Relaxed point defects in CuAlBr4 (Pnma)

Each is one defect in a periodic cell, named by the atoms that it adds and removes. Nearby atoms may have rearranged, and its site needn't be the most stable one. Unless it was free, the lattice is the bulk crystal's, which may come from another functional.

Se in place of one Br atom (Al8Br31Cu8Se, charge -1), relaxed in r2SCAN+rVV10:
48
Lattice="0 7.5598 -6.3649 0 7.5598 6.3649 13.9621 0 0" pbc="T T T"
Se 2.641 7.665 -4.973
Br 5.975 9.429 -4.765
Br 9.353 7.598 -4.664
Br 12.69 5.633 -4.594
Al 1.325 9.312 -4.189
Cu 7.924 5.677 -4.094
Al 12.788 5.661 -2.273
Cu 6.023 9.429 -2.294
Br 1.267 9.438 -1.796
Br 4.624 3.799 -1.703
Br 4.627 7.499 -1.689
Br 4.622 11.362 -1.697
Br 7.996 5.661 -1.618
Br 11.62 3.8 -1.513
Br 1.004 5.652 -1.54
Br 11.597 7.502 -1.505
Br 11.548 11.361 -1.497
Br 0.945 13.211 -1.512
Br 8.279 1.883 -1.396
Br 8.257 9.44 -1.4
Al 5.787 5.653 -0.94
Cu 13.03 9.462 -0.911
Al 5.788 13.216 -0.949
Cu 13.043 1.851 -0.842
Al 8.17 1.882 0.934
Cu 0.869 5.622 0.93
Al 8.152 9.452 0.927
Cu 1.013 13.666 1.147
Br 5.697 5.651 1.387
Br 5.714 13.205 1.376
Br 2.3 7.597 1.455
Br 2.266 11.328 1.491
Br 12.999 1.903 1.574
Br 2.342 3.829 1.563
Br 12.894 9.42 1.553
Br 5.953 9.452 1.601
Br 9.337 3.733 1.694
Br 9.316 7.599 1.688
Br 9.335 11.289 1.702
Br 12.594 5.667 1.792
Al 1.151 9.462 2.224
Cu 7.914 5.659 2.287
Al 12.755 5.647 4.119
Cu 6.05 9.439 4.082
Br 1.274 9.413 4.549
Br 4.659 7.484 4.567
Br 8.003 5.654 4.75
Br 11.57 7.511 4.864

Se in place of one Br atom (Al8Br31Cu8Se, charge +1), relaxed in r2SCAN+rVV10:
48
Lattice="0 7.5598 -6.3649 0 7.5598 6.3649 13.9621 0 0" pbc="T T T"
Se 2.632 7.588 -4.783
Br 9.406 7.6 -4.687
Br 6.012 9.415 -4.687
Br 12.806 5.579 -4.587
Al 1.278 9.411 -4.228
Cu 7.984 5.701 -4.124
Al 12.8 5.645 -2.25
Cu 5.986 9.473 -2.19
Br 1.305 9.458 -1.861
Br 4.606 3.829 -1.737
Br 4.593 7.517 -1.701
Br 4.567 11.424 -1.735
Br 7.989 5.713 -1.641
Br 11.561 7.492 -1.562
Br 11.573 3.816 -1.523
Br 1 5.676 -1.48
Br 11.587 11.334 -1.474
Br 0.972 13.257 -1.475
Br 8.257 1.93 -1.371
Br 8.236 9.49 -1.356
Cu 12.966 1.849 -1.017
Al 5.785 5.664 -0.958
Cu 13.045 9.358 -1.042
Al 5.765 13.227 -0.911
Al 8.197 1.891 0.962
Cu 0.994 5.703 1.036
Al 8.177 9.436 0.973
Cu 1.079 13.659 0.957
Br 2.409 3.77 1.433
Br 5.699 5.632 1.372
Br 13.015 9.349 1.448
Br 5.745 13.101 1.411
Br 13.018 1.862 1.461
Br 2.455 7.586 1.521
Br 2.367 11.308 1.451
Br 9.379 3.736 1.722
Br 9.389 7.589 1.681
Br 5.979 9.355 1.69
Br 9.361 11.282 1.727
Br 12.695 5.622 1.826
Cu 7.949 5.674 2.2
Al 1.242 9.455 2.195
Al 12.736 5.642 4.155
Cu 6.001 9.392 4.152
Br 1.263 9.466 4.535
Br 7.939 5.725 4.696
Br 4.542 7.567 4.847
Br 11.529 7.482 4.884

Se in place of one Br atom (Al8Br31Cu8Se, atomic moments summing to 0.8 μB), relaxed in r2SCAN+rVV10:
48
Lattice="0 7.5598 -6.3649 0 7.5598 6.3649 13.9621 0 0" pbc="T T T"
Se 2.539 7.596 -4.811
Br 5.973 9.442 -4.76
Br 9.347 7.592 -4.667
Br 12.731 5.621 -4.593
Al 1.226 9.422 -4.169
Cu 7.927 5.669 -4.079
Al 12.789 5.653 -2.257
Cu 6.034 9.443 -2.288
Br 1.282 9.439 -1.809
Br 4.615 3.804 -1.714
Br 4.622 7.508 -1.703
Br 4.607 11.373 -1.712
Br 7.995 5.66 -1.611
Br 11.599 3.808 -1.518
Br 1.009 5.659 -1.535
Br 11.589 7.499 -1.522
Br 11.574 11.349 -1.486
Br 0.963 13.215 -1.516
Br 8.275 1.881 -1.4
Br 8.261 9.441 -1.393
Cu 13.019 1.88 -0.898
Al 5.788 5.651 -0.945
Cu 13.03 9.412 -0.94
Al 5.784 13.212 -0.933
Al 8.173 1.881 0.929
Cu 0.928 5.699 0.948
Al 8.156 9.438 0.934
Cu 1.019 13.629 0.922
Br 5.678 5.66 1.382
Br 5.71 13.173 1.392
Br 2.344 3.789 1.487
Br 2.375 7.611 1.482
Br 12.943 9.408 1.537
Br 2.31 11.322 1.483
Br 12.958 1.901 1.555
Br 5.953 9.421 1.619
Br 9.343 3.732 1.689
Br 9.332 7.587 1.691
Br 9.333 11.285 1.698
Br 12.65 5.668 1.809
Al 1.187 9.459 2.226
Cu 7.908 5.653 2.261
Al 12.724 5.657 4.133
Cu 6.042 9.427 4.084
Br 1.278 9.43 4.562
Br 7.981 5.665 4.734
Br 4.606 7.52 4.7
Br 11.573 7.512 4.901
